Relaxed point defects in LiGe2Cu3O6 (C2/m)

Each is one defect in a periodic cell, named by the atoms that it adds and removes. Nearby atoms may have rearranged, and its site needn't be the most stable one. Unless it was free, the lattice is the bulk crystal's, which may come from another functional.

Li in place of one O atom (Cu24Ge16Li9O47, charge +3), loosely relaxed in r2SCAN:
96
Lattice="-8.3478 0 -5.688 1.6849 -8.6893 -5.7113 -1.6849 -8.6893 5.7113" pbc="T T T"
Li -6.534 -8.705 -9.967
Cu -7.512 -13.051 -8.516
Cu -7.513 -4.328 -8.515
Cu -4.333 -8.685 -8.338
O -0.19 -8.693 -6.765
O -7.622 -13.076 -6.665
O -4.935 -11.448 -6.702
O -7.461 -10.272 -6.676
O -2.435 -10.24 -6.725
O -5.181 -8.691 -6.667
O -7.457 -7.106 -6.682
O -2.432 -7.141 -6.728
O -4.931 -5.934 -6.704
O -7.621 -4.299 -6.665
Li -5.811 -12.964 -5.72
Ge -8.344 -11.605 -5.677
Ge -3.329 -11.568 -5.698
Ge -5.853 -10.13 -5.666
Ge -0.84 -10.134 -5.702
Li -8.341 -8.69 -5.687
Ge -5.852 -7.25 -5.668
Ge -0.837 -7.249 -5.704
Ge -8.342 -5.776 -5.681
Ge -3.325 -5.814 -5.7
Li -5.809 -4.418 -5.729
Li -3.338 -8.691 -5.594
O -6.736 -14.722 -4.652
O -4.015 -13.036 -4.693
O -6.724 -11.503 -4.691
O -1.719 -11.464 -4.694
O -4.23 -10.25 -4.675
O 0.787 -10.23 -4.67
O -1.51 -8.69 -4.688
O 0.799 -7.16 -4.678
O -4.228 -7.131 -4.676
O -6.722 -5.877 -4.693
O -1.713 -5.918 -4.696
O -4.014 -4.345 -4.694
O -6.562 -8.689 -4.639
O -6.743 -2.649 -4.648
Cu -4.138 -15.816 -2.872
Cu -6.627 -11.545 -2.874
Cu -9.101 -10.308 -2.852
Cu -9.092 -7.066 -2.859
Cu -6.622 -5.831 -2.876
Cu -4.143 -1.561 -2.87
Cu -6.642 -14.743 -2.821
Cu -1.632 -14.556 -2.839
Cu -4.119 -13.027 -2.846
Cu -1.682 -11.524 -2.843
Cu 0.714 -10.366 -2.809
Cu -4.164 -10.234 -2.835
Cu -6.727 -8.689 -2.782
Cu -1.66 -8.691 -2.843
Cu -4.162 -7.145 -2.837
Cu 0.727 -7.019 -2.815
Cu -1.677 -5.858 -2.845
Cu -4.121 -4.354 -2.847
Cu -1.635 -2.826 -2.838
Cu -6.648 -2.635 -2.817
O -1.582 -14.632 -0.994
O -4.278 -13.071 -1.006
O -6.563 -11.583 -1.039
O -1.605 -11.503 -0.995
O -4.112 -10.264 -0.993
O -9.088 -10.237 -0.983
O -1.794 -8.691 -1.003
O -9.08 -7.131 -0.992
O -4.109 -7.115 -0.994
O -1.603 -5.877 -0.997
O -6.557 -5.795 -1.041
O -4.276 -4.307 -1.007
O -1.586 -2.752 -0.993
O -6.916 -8.689 -0.866
Ge -7.427 -10.318 -0.109
Ge -7.423 -7.058 -0.112
Ge -0.012 -14.491 0.024
Li -2.488 -13.052 0.019
Ge -4.937 -11.634 0.006
Ge -2.486 -10.141 0.003
Li -4.975 -8.69 0.015
Ge -2.484 -7.24 0.001
Ge -4.933 -5.744 0.005
Li -2.487 -4.328 0.019
Ge -0.017 -2.888 0.027
O -0.677 -13.062 1.043
O -3.38 -11.479 1.033
O -5.914 -10.255 0.99
O -0.886 -10.267 1.013
O -3.209 -8.69 0.997
O -5.911 -7.122 0.987
O -0.882 -7.116 1.007
O -3.376 -5.901 1.031
O -0.675 -4.323 1.042
Cu -3.527 -8.694 2.8
Li -1.731 -8.677 4.561

Li in place of one O atom (Cu24Ge16Li9O47, charge -1), loosely relaxed in r2SCAN:
96
Lattice="-8.3478 0 -5.688 1.6849 -8.6893 -5.7113 -1.6849 -8.6893 5.7113" pbc="T T T"
Cu -7.494 -13.018 -8.533
Cu -7.506 -10.203 -8.535
Cu -5.082 -8.747 -8.527
O -2.453 -7.063 -6.826
O -7.679 -13.006 -6.695
O -4.968 -11.458 -6.696
O -2.445 -10.252 -6.7
O -7.457 -10.232 -6.684
O -5.161 -8.676 -6.675
O -0.132 -8.686 -6.725
O -7.42 -7.116 -6.684
O -4.98 -5.852 -6.663
O -7.62 -4.334 -6.689
Li -3.34 -8.674 -5.764
Ge -0.863 -7.222 -5.766
Li -5.852 -13.038 -5.702
Ge -3.348 -11.597 -5.692
Ge -5.849 -10.125 -5.666
Ge -0.836 -10.132 -5.701
Li -8.324 -8.681 -5.691
Ge -5.839 -7.23 -5.654
Ge -8.308 -5.783 -5.657
Ge -3.337 -5.774 -5.737
Li -5.838 -4.332 -5.63
O -6.759 -11.452 -4.661
O -1.718 -11.464 -4.691
O -4.221 -10.201 -4.705
O 0.768 -10.249 -4.697
O -1.558 -8.667 -4.729
O -4.196 -7.123 -4.725
O 0.716 -7.11 -4.7
O -1.737 -5.888 -4.735
O -4.02 -4.325 -4.655
O -6.739 -2.811 -4.679
O -6.738 -0.119 -4.668
O -6.875 -14.451 -4.614
O -4.102 -12.915 -4.627
O -6.554 -8.674 -4.64
O -6.717 -5.897 -4.62
Cu -4.687 -15.816 -3.062
Cu -1.511 -14.556 -2.856
Cu -1.64 -11.492 -2.852
Cu -4.081 -10.329 -2.88
Cu -1.664 -8.666 -2.865
Cu 0.817 -7.153 -2.851
Cu -3.942 -7.061 -2.91
Cu -1.597 -5.843 -2.878
Cu 0.815 -4.335 -2.854
Cu -6.82 -14.423 -2.783
Cu -4.251 -12.977 -2.821
Cu -6.694 -11.492 -2.815
Cu -6.941 -8.646 -2.812
Cu -9.146 -7.152 -2.768
Cu -4.174 -4.348 -2.794
Cu -6.718 -2.819 -2.828
Cu -1.674 -2.81 -2.847
Cu -4.243 -1.557 -2.814
Cu -6.765 -5.915 -2.743
Li -5.01 -8.639 -1.311
O -3.955 -7.142 -1.087
O -1.631 -14.565 -1.024
O -4.334 -12.989 -0.986
O -1.622 -11.458 -1.005
O -6.629 -11.446 -0.965
O -9.154 -10.263 -1.002
O -4.107 -10.246 -1.019
O -1.75 -8.694 -0.998
O -1.518 -5.892 -1.024
O -1.614 -2.783 -1.003
O -6.831 -8.676 -0.92
O -9.147 -7.123 -0.902
O -6.713 -5.923 -0.906
O -4.349 -4.368 -0.946
Li -0.028 -17.346 -0.014
Ge -0.037 -14.476 -0.002
Li -2.522 -13.015 -0.01
Ge -5.032 -11.562 0.042
Ge -0.012 -11.576 0.009
Ge -7.569 -10.119 0.035
Ge -2.497 -10.112 -0.001
Ge -2.431 -7.203 0.002
Li -2.506 -4.342 -0.016
Ge -0.004 -2.894 0.005
Ge -5.032 -5.862 0.191
Ge -7.507 -7.199 0.346
O -0.771 -12.997 1.006
O -3.418 -11.432 1.018
O -0.902 -10.23 1.014
O -3.179 -8.661 1.03
O -0.814 -7.154 1.033
O -3.133 -5.839 1.042
O -0.673 -4.333 1.023
O -5.929 -10.218 1.052
Li -5.083 -8.479 1.075
Cu -0.858 -10.217 2.852
Cu -3.181 -8.682 2.886

Li in place of one O atom (Cu24Ge16Li9O47, charge -3), loosely relaxed in r2SCAN:
96
Lattice="-8.3478 0 -5.688 1.6849 -8.6893 -5.7113 -1.6849 -8.6893 5.7113" pbc="T T T"
Li -6.393 -8.692 -10.337
Cu -4.628 -8.705 -8.754
Cu -7.473 -10.227 -8.532
Cu -7.473 -7.151 -8.534
O -0.143 -8.69 -6.757
O -7.656 -12.979 -6.737
O -4.935 -11.481 -6.667
O -7.44 -10.229 -6.686
O -2.42 -10.236 -6.669
O -5.126 -8.69 -6.67
O -7.439 -7.148 -6.688
O -2.421 -7.145 -6.671
O -4.934 -5.9 -6.667
O -7.657 -4.398 -6.737
Ge -8.323 -14.43 -5.701
Li -5.821 -13.031 -5.697
Ge -8.324 -11.568 -5.686
Ge -3.326 -11.581 -5.678
Ge -5.822 -10.107 -5.678
Ge -0.798 -10.147 -5.7
Li -8.324 -8.689 -5.66
Li -3.331 -8.69 -5.71
Ge -5.822 -7.272 -5.679
Ge -0.798 -7.233 -5.701
Ge -8.324 -5.81 -5.688
Ge -3.325 -5.799 -5.678
Li -5.82 -4.349 -5.695
Ge -8.323 -2.947 -5.699
O -3.991 -13.018 -4.656
O -1.694 -11.477 -4.687
O 0.811 -10.255 -4.707
O -4.197 -10.237 -4.673
O -1.473 -8.69 -4.686
O -4.197 -7.142 -4.673
O 0.811 -7.123 -4.71
O -1.692 -5.903 -4.687
O -3.99 -4.363 -4.656
O -6.823 -14.276 -4.642
O -6.734 -11.437 -4.649
O -6.543 -8.689 -4.634
O -6.734 -5.942 -4.65
O -6.822 -3.104 -4.642
Cu -1.65 -14.552 -2.855
Cu 0.815 -12.996 -2.891
Cu -1.635 -11.504 -2.851
Cu -9.161 -10.411 -2.862
Cu -9.16 -6.965 -2.867
Cu -1.635 -5.877 -2.852
Cu 0.813 -4.382 -2.891
Cu -1.65 -2.829 -2.854
Cu -4.159 -15.899 -2.809
Cu -6.747 -14.481 -2.814
Cu -4.166 -13.036 -2.825
Cu -6.66 -11.484 -2.769
Cu -4.183 -10.193 -2.833
Cu -6.617 -8.69 -2.766
Cu -1.598 -8.69 -2.841
Cu -4.183 -7.186 -2.833
Cu -6.661 -5.894 -2.769
Cu -4.166 -4.344 -2.824
Cu -6.746 -2.888 -2.814
Cu -4.155 -1.485 -2.808
O -1.63 -14.572 -0.998
O -4.289 -13.054 -0.985
O -1.592 -11.465 -1.019
O -9.212 -10.323 -1.034
O -4.075 -10.262 -1
O -6.762 -8.694 -0.955
O -1.776 -8.69 -1.005
O -4.076 -7.118 -1
O -9.212 -7.05 -1.041
O -1.593 -5.914 -1.02
O -4.292 -4.327 -0.984
O -1.63 -2.808 -0.996
O -6.609 -11.482 -0.902
O -6.61 -5.9 -0.903
Li -2.5 -13.024 -0.014
Ge -4.993 -11.593 0.021
Ge -2.488 -10.145 0.003
Li -5.012 -8.69 -0.042
Ge -2.488 -7.236 0.001
Ge -4.995 -5.789 0.022
Li -2.5 -4.356 -0.013
Ge -7.516 -10.066 0.304
Ge -7.519 -7.316 0.3
O -0.773 -12.992 0.97
O -3.337 -11.515 1.003
O -0.874 -10.232 0.992
O -3.187 -8.69 0.993
O -0.874 -7.148 0.989
O -3.338 -5.866 1.002
O -0.773 -4.387 0.97
O -5.691 -10.261 1.083
O -5.694 -7.12 1.082
Cu -3.58 -8.691 2.794
Li -1.662 -8.686 4.39

Li in place of one O atom (Cu24Ge16Li9O47, charge -2, atomic moments summing to 0.8 μB), loosely relaxed in r2SCAN:
96
Lattice="-8.3478 0 -5.688 1.6849 -8.6893 -5.7113 -1.6849 -8.6893 5.7113" pbc="T T T"
Li -6.426 -8.69 -10.351
Cu -4.634 -8.734 -8.778
Cu -7.504 -10.26 -8.524
Cu -7.507 -7.116 -8.527
O -0.149 -8.69 -6.753
O -7.654 -12.978 -6.726
O -4.93 -11.484 -6.677
O -7.44 -10.227 -6.685
O -2.419 -10.239 -6.676
O -5.126 -8.691 -6.734
O -7.439 -7.15 -6.688
O -2.421 -7.143 -6.677
O -4.929 -5.898 -6.679
O -7.653 -4.396 -6.726
Ge -8.328 -14.428 -5.693
Li -5.82 -13.03 -5.697
Ge -8.326 -11.564 -5.676
Ge -3.322 -11.584 -5.681
Ge -0.801 -10.15 -5.697
Ge -5.818 -10.116 -5.697
Li -8.324 -8.689 -5.652
Li -3.328 -8.691 -5.723
Ge -5.818 -7.264 -5.698
Ge -0.802 -7.229 -5.699
Ge -8.325 -5.813 -5.679
Ge -3.323 -5.797 -5.681
Li -5.819 -4.351 -5.697
Ge -8.326 -2.948 -5.692
O -3.994 -13.018 -4.663
O -1.697 -11.478 -4.687
O 0.807 -10.259 -4.693
O -4.199 -10.23 -4.686
O -6.514 -8.689 -4.651
O -1.472 -8.689 -4.687
O -4.2 -7.151 -4.687
O 0.807 -7.119 -4.695
O -1.698 -5.902 -4.688
O -3.993 -4.363 -4.663
O -6.815 -14.293 -4.641
O -6.732 -11.431 -4.648
O -6.732 -5.947 -4.65
O -6.808 -3.081 -4.645
Cu -1.638 -14.551 -2.856
Cu 0.815 -13.003 -2.881
Cu -9.146 -6.968 -2.851
Cu -1.644 -5.875 -2.851
Cu 0.812 -4.373 -2.882
Cu -1.635 -2.828 -2.855
Cu -4.12 -15.864 -2.807
Cu -6.75 -14.438 -2.811
Cu -4.162 -13.028 -2.83
Cu -6.667 -11.465 -2.769
Cu -1.642 -11.504 -2.849
Cu -9.139 -10.403 -2.842
Cu -4.173 -10.198 -2.843
Cu -6.643 -8.694 -2.766
Cu -1.617 -8.69 -2.843
Cu -4.174 -7.182 -2.843
Cu -6.667 -5.913 -2.772
Cu -4.161 -4.353 -2.829
Cu -6.746 -2.933 -2.812
Cu -4.114 -1.524 -2.805
O -1.623 -14.578 -0.999
O -4.295 -13.049 -0.99
O -1.588 -11.46 -1.016
O -9.186 -10.312 -1.001
O -4.078 -10.26 -1.007
O -1.776 -8.69 -1.003
O -9.193 -7.055 -1.016
O -4.079 -7.121 -1.007
O -1.589 -5.916 -1.017
O -4.295 -4.332 -0.989
O -1.618 -2.799 -0.998
O -6.613 -11.471 -0.905
O -6.795 -8.698 -0.934
O -6.614 -5.911 -0.907
Li -2.499 -13.022 -0.013
Ge -4.993 -11.588 0.017
Ge -2.487 -10.142 0.004
Li -5.02 -8.691 -0.044
Ge -2.488 -7.236 0.001
Ge -4.996 -5.794 0.019
Li -2.497 -4.357 -0.013
Ge -7.52 -10.091 0.308
Ge -7.527 -7.29 0.298
O -0.767 -12.991 0.981
O -3.341 -11.507 1.004
O -0.876 -10.23 1.009
O -3.19 -8.689 0.995
O -0.875 -7.148 1.003
O -3.342 -5.873 1.002
O -0.763 -4.385 0.981
O -5.708 -10.261 1.085
O -5.711 -7.121 1.086
Cu -3.575 -8.69 2.797
Li -1.666 -8.685 4.384

Li in place of one Ge atom (Cu24Ge15Li9O48, charge -3), relaxed in r2SCAN:
96
Lattice="-8.3478 0 -5.688 1.6849 -8.6893 -5.7113 -1.6849 -8.6893 5.7113" pbc="T T T"
Cu -7.487 -12.97 -8.54
Cu -7.501 -10.189 -8.531
Cu -5.006 -8.689 -8.542
O -7.576 -12.923 -6.748
O -4.938 -11.464 -6.703
O -2.442 -10.263 -6.719
O -7.46 -10.191 -6.679
O -5.142 -8.685 -6.694
O -0.137 -8.719 -6.739
O -2.476 -7.164 -6.699
O -7.453 -7.123 -6.696
O -4.954 -5.896 -6.697
O -7.647 -4.341 -6.699
Li -5.952 -13.096 -5.687
Ge -3.34 -11.591 -5.704
Ge -5.865 -10.141 -5.691
Ge -0.827 -10.119 -5.708
Li -3.322 -8.683 -5.708
Ge -5.845 -7.235 -5.693
Ge -0.751 -7.198 -5.715
Ge -3.32 -5.808 -5.711
Li -5.837 -4.339 -5.704
O -4.018 -13.031 -4.69
O -6.724 -11.452 -4.667
O -1.72 -11.484 -4.709
O 0.78 -10.26 -4.699
O -4.23 -10.243 -4.695
O -6.536 -8.67 -4.665
O -1.58 -8.708 -4.724
O 0.72 -7.252 -4.657
O -4.245 -7.13 -4.685
O -6.74 -5.888 -4.686
O -1.753 -5.899 -4.689
O -4.041 -4.35 -4.691
O -6.735 -2.796 -4.688
O -6.61 -14.588 -4.635
Cu -1.668 -11.5 -2.862
Cu -1.672 -8.687 -2.878
Cu 0.794 -7.197 -2.865
Cu -1.661 -5.861 -2.856
Cu -1.644 -2.818 -2.855
Cu -4.175 -15.852 -2.846
Cu -6.627 -14.601 -2.842
Cu -1.723 -14.601 -2.85
Cu -4.175 -13.05 -2.846
Cu -6.682 -11.5 -2.831
Cu -4.175 -10.223 -2.847
Cu -6.678 -8.688 -2.815
Cu -9.144 -7.198 -2.829
Cu -4.175 -7.161 -2.846
Cu -6.689 -5.861 -2.837
Cu -4.176 -4.354 -2.846
Cu -6.706 -2.819 -2.837
Cu -4.175 -1.544 -2.847
O -1.739 -14.588 -1.057
O -4.333 -13.031 -1.002
O -6.629 -11.484 -0.983
O -1.626 -11.451 -1.026
O -9.13 -10.261 -0.995
O -4.121 -10.242 -0.999
O -6.771 -8.709 -0.969
O -1.814 -8.67 -1.027
O -9.07 -7.255 -1.037
O -4.106 -7.13 -1.007
O -6.597 -5.899 -1.003
O -1.61 -5.888 -1.006
O -4.309 -4.35 -1.002
O -1.614 -2.795 -1.004
Li -0.001 -17.258 0
Li -0.006 -14.489 -0.002
Li -2.401 -13.096 -0.002
Ge -0.001 -11.672 -0.003
Ge -5.01 -11.591 0.011
Ge -7.524 -10.12 0.014
Ge -2.487 -10.141 -0.003
Li -5.03 -8.683 0.015
Li -0.001 -8.704 -0.003
Ge -7.601 -7.198 0.022
Ge -2.506 -7.235 0
Ge -5.03 -5.808 0.019
Ge -0.001 -5.785 -0.003
Li -2.513 -4.34 0.011
Ge -0.001 -2.885 -0.002
O -3.412 -11.465 1.01
O -5.909 -10.263 1.026
O -0.892 -10.191 0.984
O -8.214 -8.719 1.046
O -3.208 -8.685 1
O -5.874 -7.165 1.007
O -0.898 -7.122 1.002
O -3.396 -5.896 1.005
O -0.703 -4.341 1.005
O -0.773 -12.922 1.055
Cu -0.863 -12.97 2.846
Cu -0.85 -10.189 2.837
Cu -3.344 -8.689 2.849

Li in place of one Ge atom (Cu24Ge15Li9O48, charge -2, atomic moments summing to 1.1 μB), relaxed in r2SCAN:
96
Lattice="-8.3478 0 -5.688 1.6849 -8.6893 -5.7113 -1.6849 -8.6893 5.7113" pbc="T T T"
Cu -7.489 -12.962 -8.538
Cu -7.503 -10.196 -8.531
Cu -5.013 -8.699 -8.544
O -7.582 -12.927 -6.75
O -4.938 -11.465 -6.703
O -2.441 -10.262 -6.72
O -7.459 -10.194 -6.68
O -5.144 -8.684 -6.697
O -0.137 -8.716 -6.74
O -2.475 -7.158 -6.706
O -7.452 -7.12 -6.698
O -4.954 -5.9 -6.704
O -7.647 -4.341 -6.701
Li -5.952 -13.095 -5.689
Ge -3.34 -11.588 -5.704
Ge -5.864 -10.142 -5.69
Ge -0.828 -10.121 -5.708
Li -3.323 -8.684 -5.709
Ge -5.847 -7.239 -5.69
Ge -0.752 -7.205 -5.709
Ge -3.321 -5.806 -5.707
Li -5.837 -4.338 -5.703
O -4.015 -13.033 -4.687
O -6.724 -11.454 -4.666
O -1.722 -11.483 -4.708
O 0.778 -10.26 -4.698
O -4.231 -10.243 -4.694
O -6.536 -8.672 -4.664
O -1.579 -8.706 -4.724
O 0.722 -7.247 -4.655
O -4.245 -7.127 -4.686
O -6.741 -5.89 -4.684
O -1.75 -5.901 -4.69
O -4.038 -4.349 -4.691
O -6.737 -2.793 -4.686
O -6.611 -14.595 -4.632
Cu -1.667 -11.489 -2.861
Cu -1.674 -8.689 -2.878
Cu 0.792 -7.196 -2.865
Cu -1.663 -5.867 -2.857
Cu -1.646 -2.815 -2.856
Cu -4.175 -15.829 -2.847
Cu -6.624 -14.617 -2.846
Cu -1.726 -14.615 -2.847
Cu -4.175 -13.039 -2.847
Cu -6.683 -11.489 -2.831
Cu -4.175 -10.22 -2.847
Cu -6.677 -8.689 -2.814
Cu -9.142 -7.196 -2.828
Cu -4.175 -7.16 -2.846
Cu -6.689 -5.867 -2.836
Cu -4.176 -4.352 -2.847
Cu -6.704 -2.815 -2.837
Cu -4.175 -1.548 -2.847
O -1.739 -14.595 -1.061
O -4.335 -13.033 -1.006
O -6.628 -11.483 -0.985
O -1.626 -11.453 -1.026
O -9.129 -10.26 -0.996
O -4.12 -10.243 -1
O -6.772 -8.707 -0.968
O -1.814 -8.672 -1.028
O -9.073 -7.248 -1.039
O -4.105 -7.127 -1.007
O -6.601 -5.901 -1.002
O -1.609 -5.89 -1.009
O -4.312 -4.35 -1.002
O -1.613 -2.793 -1.006
Li -0.001 -17.259 -0.001
Li -0.004 -14.487 -0.002
Li -2.4 -13.095 -0.001
Ge -0.001 -11.67 -0.003
Ge -5.01 -11.587 0.011
Ge -7.523 -10.121 0.015
Ge -2.488 -10.142 -0.003
Li -5.028 -8.683 0.016
Li -0.001 -8.705 -0.003
Ge -7.599 -7.205 0.016
Ge -2.504 -7.239 -0.002
Ge -5.029 -5.806 0.014
Ge -0.001 -5.784 -0.002
Li -2.513 -4.338 0.01
Ge -0.001 -2.884 -0.002
O -3.412 -11.465 1.011
O -5.91 -10.262 1.027
O -0.892 -10.195 0.986
O -8.214 -8.716 1.046
O -3.206 -8.683 1.004
O -5.875 -7.158 1.013
O -0.898 -7.12 1.005
O -3.397 -5.899 1.011
O -0.703 -4.341 1.008
O -0.767 -12.926 1.057
Cu -0.861 -12.962 2.845
Cu -0.848 -10.195 2.837
Cu -3.337 -8.698 2.851

Cu in place of one O atom (Cu25Ge16Li8O47, charge +1), loosely relaxed in r2SCAN:
96
Lattice="-8.3478 0 -5.688 1.6849 -8.6893 -5.7113 -1.6849 -8.6893 5.7113" pbc="T T T"
Cu -7.498 -13.027 -8.52
Cu -5.008 -8.693 -8.536
O -7.642 -13.033 -6.676
O -4.952 -11.489 -6.698
O -2.438 -10.253 -6.712
O -7.453 -10.248 -6.694
O -5.136 -8.678 -6.694
O -0.139 -8.677 -6.711
O -7.443 -7.114 -6.688
O -2.444 -7.083 -6.704
O -4.954 -5.871 -6.679
O -7.646 -4.336 -6.681
Li -5.843 -13.033 -5.674
Ge -8.348 -11.58 -5.675
Ge -3.331 -11.594 -5.707
Ge -5.841 -10.136 -5.694
Ge -0.836 -10.128 -5.697
Li -8.338 -8.685 -5.715
Li -3.332 -8.675 -5.722
Li 1.652 -8.68 -5.71
Ge -5.84 -7.228 -5.679
Ge -0.838 -7.222 -5.702
Ge -8.331 -5.784 -5.663
Ge -3.335 -5.769 -5.681
Li -5.846 -4.34 -5.66
O -4.043 -13.033 -4.652
O -6.741 -11.462 -4.669
O -1.727 -11.471 -4.689
O -4.222 -10.25 -4.709
O 0.774 -10.243 -4.694
O -6.551 -8.685 -4.697
O -1.54 -8.675 -4.694
O -4.224 -7.112 -4.686
O 0.775 -7.124 -4.69
O -1.72 -5.875 -4.681
O -4.036 -4.306 -4.662
O -6.745 -2.789 -4.675
O -6.735 -14.584 -4.644
O -6.735 -5.903 -4.644
Cu -4.328 -15.553 -2.872
Cu -4.077 -10.353 -2.892
Cu -6.937 -8.69 -2.898
Cu -4.083 -7.001 -2.864
Cu -1.645 -14.556 -2.835
Cu -6.706 -14.535 -2.807
Cu -4.193 -13.007 -2.818
Cu -6.691 -11.487 -2.825
Cu -1.64 -11.511 -2.844
Cu 0.83 -10.223 -2.849
Cu -1.673 -8.675 -2.848
Cu -9.181 -7.15 -2.807
Cu 0.833 -7.145 -2.845
Cu -6.674 -5.885 -2.785
Cu -1.635 -5.847 -2.839
Cu -4.19 -4.329 -2.815
Cu 0.836 -4.339 -2.838
Cu -6.695 -2.824 -2.829
Cu -1.677 -2.801 -2.838
Cu -4.196 -1.521 -2.839
Li -5.028 -8.7 -1.26
O -1.61 -14.579 -0.994
O -4.322 -13.01 -0.977
O -6.626 -11.458 -0.974
O -1.608 -11.475 -0.993
O -9.163 -10.253 -0.983
O -4.091 -10.282 -1.043
O -6.895 -8.704 -1.035
O -1.816 -8.683 -0.997
O -9.126 -7.119 -0.957
O -4.077 -7.101 -1.017
O -1.586 -5.891 -0.992
O -4.333 -4.366 -0.969
O -1.624 -2.784 -0.995
O -6.603 -5.947 -0.923
Ge -0.004 -14.48 0.017
Li -2.506 -13.023 0.023
Ge -5.02 -11.567 0.024
Ge -7.569 -10.149 0.014
Ge -2.505 -10.133 0.005
Ge -2.472 -7.219 0.01
Li -2.506 -4.331 0
Ge -0.021 -2.899 0.013
Ge -7.537 -7.254 0.08
Ge -5.006 -5.81 0.097
O -0.698 -13.024 1.031
O -3.425 -11.433 1.027
O -5.921 -10.171 1.013
O -0.911 -10.229 1.017
O -8.276 -8.717 1.04
O -3.251 -8.658 1.015
O -0.884 -7.136 1.028
O -3.349 -5.877 1.031
O -0.701 -4.344 1.034
Cu -5.336 -8.144 1.114
Cu -0.87 -10.219 2.861
Cu -3.352 -8.672 2.875

Cu in place of one O atom (Cu25Ge16Li8O47, charge -1), loosely relaxed in r2SCAN:
96
Lattice="-8.3478 0 -5.688 1.6849 -8.6893 -5.7113 -1.6849 -8.6893 5.7113" pbc="T T T"
Cu -5.21 -8.73 -8.661
Cu -7.474 -10.2 -8.582
Cu -7.455 -7.15 -8.559
Cu -3.056 -8.214 -7.884
O -5.148 -8.666 -6.758
O -7.641 -13.01 -6.733
O -4.925 -11.445 -6.738
O -7.447 -10.228 -6.735
O -2.42 -10.248 -6.715
O -0.157 -8.661 -6.718
O -7.447 -7.121 -6.719
O -4.89 -5.912 -6.707
O -7.651 -4.345 -6.738
O -2.422 -7.121 -6.473
Li -5.83 -4.34 -5.762
Ge -8.324 -14.467 -5.716
Li -5.831 -13.011 -5.737
Ge -3.322 -11.568 -5.708
Ge -5.832 -10.116 -5.738
Ge -0.797 -10.119 -5.722
Li -8.337 -8.672 -5.7
Ge -5.832 -7.216 -5.723
Ge -8.335 -2.892 -5.726
Ge -0.793 -7.216 -5.647
Ge -3.307 -5.774 -5.633
Li -3.276 -8.638 -5.328
O -6.731 -14.543 -4.707
O -4.07 -12.944 -4.689
O -6.724 -11.453 -4.732
O -1.702 -11.459 -4.707
O -4.228 -10.203 -4.717
O 0.821 -10.241 -4.74
O -6.539 -8.671 -4.722
O 0.833 -7.12 -4.711
O -6.726 -5.864 -4.737
O -4.036 -4.325 -4.695
O -6.719 -2.797 -4.734
O -1.455 -8.701 -4.623
O -4.27 -7.104 -4.642
O -1.662 -5.814 -4.623
Cu -4.143 -15.811 -3.969
Cu -6.51 -14.674 -2.865
Cu -1.728 -14.602 -2.852
Cu -4.188 -13.075 -2.855
Cu -6.666 -11.499 -2.891
Cu -1.65 -11.487 -2.865
Cu -9.148 -10.263 -2.876
Cu -4.173 -10.218 -2.875
Cu -6.668 -8.674 -2.876
Cu -6.705 -5.795 -2.9
Cu -9.161 -4.323 -2.86
Cu -6.661 -2.82 -2.879
Cu -1.682 -2.823 -2.874
Cu -4.142 -1.659 -2.905
Cu -1.608 -8.7 -2.802
Cu -4.188 -7.152 -2.818
Cu -9.13 -7.107 -2.847
Cu -1.636 -5.804 -2.807
Cu -4.18 -4.311 -2.84
O -6.618 -11.491 -1.053
O -6.653 -5.842 -1.085
O -1.606 -14.585 -1.001
O -4.296 -13.049 -1.001
O -1.605 -11.46 -1.022
O -9.123 -10.267 -1.05
O -4.088 -10.261 -1.04
O -6.782 -8.683 -1.032
O -1.78 -8.674 -0.981
O -9.105 -7.099 -1.013
O -4.096 -7.135 -0.996
O -1.611 -5.889 -0.983
O -4.318 -4.347 -0.989
O -1.605 -2.779 -1.029
Li -4.964 -8.748 -0.18
Li -2.489 -13.023 -0.004
Ge -5.006 -11.592 -0.039
Ge 0.009 -11.57 -0.035
Ge -7.519 -10.135 -0.036
Ge -2.499 -10.123 0.008
Ge -7.478 -7.209 0.008
Ge -2.502 -7.23 0.036
Ge -5.06 -5.791 0.002
Ge 0.004 -5.784 -0.019
Li -2.511 -4.333 0.007
O -5.904 -10.275 0.938
O -8.312 -8.718 0.909
O -0.685 -13.013 0.98
O -3.4 -11.467 0.99
O -0.877 -10.235 0.984
O -3.214 -8.685 1.003
O -0.864 -7.128 1.005
O -3.34 -5.86 1.022
O -0.685 -4.327 0.985
Cu -0.86 -13.023 2.818
Cu -3.947 -8.53 2.789
Li -1.674 -8.67 5.566
